Relaxed surfaces of NiCuAl2 (Fm-3m)

Miller indices refer to the conventional cell with roughly a = 5.8 Å. A slab's termination, or an adsorbate's site, needn't be the most stable one. Unless it was free, the lattice is the bulk crystal's, which may come from another functional.

A (110) slab (14 Al, 7 Cu and 7 Ni atoms), relaxed in r2SCAN:
28
Lattice="4.1075 0 0 0 5.8089 0 0 0 26.4625" pbc="T T F"
Al 2.054 1.421 6.988
Al 2.054 4.388 6.988
Cu 0 2.904 7.063
Ni 0 0 7.188
Cu 2.054 0 9.123
Al 0 1.464 9.101
Ni 2.054 2.904 9.15
Al 0 4.345 9.101
Ni 0 0 11.192
Al 2.054 1.451 11.172
Cu 0 2.904 11.18
Al 2.054 4.358 11.172
Cu 2.054 0 13.231
Al 0 1.452 13.231
Ni 2.054 2.904 13.231
Al 0 4.357 13.231
Ni 0 0 15.27
Al 2.054 1.451 15.291
Cu 0 2.904 15.283
Al 2.054 4.358 15.291
Cu 2.054 0 17.34
Ni 2.054 2.904 17.313
Al 0 1.464 17.362
Al 0 4.345 17.362
Ni 0 0 19.274
Cu 0 2.904 19.399
Al 2.054 1.421 19.475
Al 2.054 4.388 19.475

A (331) slab (32 Al, 16 Cu and 16 Ni atoms), relaxed in r2SCAN:
64
Lattice="8.215 0 0 2.0538 8.9521 0 0 0 24.8012" pbc="T T F"
Cu 4.11 2.611 7.32
Al 2.022 1.322 7.442
Al 6.199 1.323 7.445
Ni 4.113 0.012 7.9
Ni 2.054 8.893 7.922
Al 4.119 7.568 7.987
Al 8.21 7.559 7.99
Cu 2.047 6.175 8.376
Cu 6.173 6.179 8.414
Al 4.116 4.749 8.612
Al 8.212 4.723 8.638
Ni 6.12 3.339 9.049
Ni 2.098 3.359 8.999
Al 8.223 1.982 9.186
Al 4.106 1.842 9.515
Cu 2.007 0.452 9.802
Cu 6.213 0.473 9.803
Al 2.052 7.971 10.099
Al 6.166 8.019 10.08
Ni 4.124 6.592 10.429
Ni 8.199 6.607 10.459
Al 2.045 5.193 10.667
Al 6.17 5.182 10.716
Cu 8.219 3.741 10.996
Cu 4.1 3.806 11.024
Al 2.056 2.371 11.379
Al 6.155 2.379 11.413
Ni 8.221 0.979 11.674
Ni 4.095 0.928 11.811
Al 4.089 8.481 12.088
Al 8.231 8.516 12.1
Cu 2.04 7.034 12.414
Cu 6.175 7.101 12.387
Al 8.199 5.619 12.702
Al 4.126 5.654 12.713
Ni 2.067 4.255 12.99
Ni 6.155 4.204 13.127
Al 4.106 2.812 13.423
Al 8.221 2.804 13.389
Cu 2.061 1.376 13.778
Cu 6.157 1.441 13.805
Al 8.207 0.001 14.085
Al 6.17 8.942 14.134
Ni 8.231 7.528 14.342
Ni 4.091 7.543 14.373
Al 2.049 6.116 14.721
Al 6.163 6.164 14.702
Cu 4.154 4.73 14.999
Cu 8.163 4.71 14.998
Al 2.055 3.34 15.286
Al 6.153 3.201 15.615
Ni 4.063 1.824 15.802
Ni 8.256 1.843 15.752
Al 2.045 0.434 16.19
Al 6.165 0.46 16.163
Cu 2.042 7.956 16.387
Cu 6.168 7.96 16.425
Al 4.096 6.567 16.814
Al 8.22 6.576 16.811
Ni 2.048 5.17 16.901
Ni 6.161 5.242 16.879
Al 4.14 3.861 17.359
Al 8.178 3.86 17.356
Cu 2.051 2.572 17.481

A (111) slab (20 Al, 10 Cu and 10 Ni atoms), relaxed in r2SCAN:
40
Lattice="4.1075 0 0 0 7.1144 0 0 0 30.9088" pbc="T T F"
Cu 0 2.34 7.366
Al 2.054 1.056 7.851
Al 0 4.753 7.944
Ni 2.054 3.466 8.68
Ni 0 0.013 8.764
Al 2.054 5.875 9.41
Al 0 2.373 9.701
Cu 2.054 1.113 10.368
Cu 0 4.783 10.464
Al 2.054 3.544 11.214
Al 0 0.002 11.253
Ni 2.054 5.912 12.091
Ni 0 2.388 12.183
Al 2.054 1.175 12.917
Al 0 4.757 12.947
Cu 0 0.014 13.771
Cu 2.054 3.549 13.75
Al 0 2.378 14.642
Al 2.054 5.927 14.617
Ni 2.054 1.186 15.454
Ni 0 4.743 15.454
Al 2.054 3.559 16.292
Al 0 7.108 16.266
Cu 0 2.358 17.138
Cu 2.054 5.937 17.158
Al 2.054 1.196 17.992
Al 0 4.729 17.962
Ni 0 7.098 18.726
Ni 2.054 3.574 18.818
Al 0 2.37 19.656
Al 2.054 5.942 19.695
Cu 0 4.702 20.445
Cu 2.054 1.258 20.541
Al 0 7.113 21.208
Al 2.054 3.611 21.499
Ni 0 2.358 22.144
Ni 2.054 6.02 22.228
Al 0 4.732 22.965
Al 2.054 1.315 23.057
Cu 0 0.032 23.543

A (211) slab (18 Al, 9 Cu and 9 Ni atoms), relaxed in r2SCAN:
36
Lattice="4.1075 0 0 0 10.0613 0 0 0 23.6259" pbc="T T F"
Al 0 2.464 7.122
Al 0 7.507 7.134
Cu 0 5.027 7.232
Ni 0 10.044 7.342
Cu 2.054 1.472 8.119
Al 2.054 9.055 8.07
Al 2.054 4.06 8.15
Ni 2.054 6.537 8.212
Al 0 0.871 9.485
Ni 0 3.391 9.53
Al 0 5.892 9.477
Cu 0 8.436 9.488
Al 2.054 2.474 10.578
Cu 2.054 4.983 10.6
Al 2.054 7.515 10.587
Ni 2.054 10.022 10.628
Cu 0 1.677 11.813
Al 0 4.197 11.819
Ni 0 6.708 11.813
Al 0 9.218 11.807
Al 2.054 0.88 13.047
Ni 2.054 3.393 12.998
Al 2.054 5.9 13.039
Cu 2.054 8.432 13.026
Al 0 2.482 14.14
Cu 0 4.979 14.138
Al 0 7.523 14.149
Ni 0 10.024 14.095
Ni 2.054 6.878 15.413
Cu 2.054 1.882 15.507
Al 2.054 9.355 15.475
Al 2.054 4.36 15.555
Ni 0 3.371 16.284
Cu 0 8.388 16.394
Al 0 0.89 16.504
Al 0 5.908 16.492
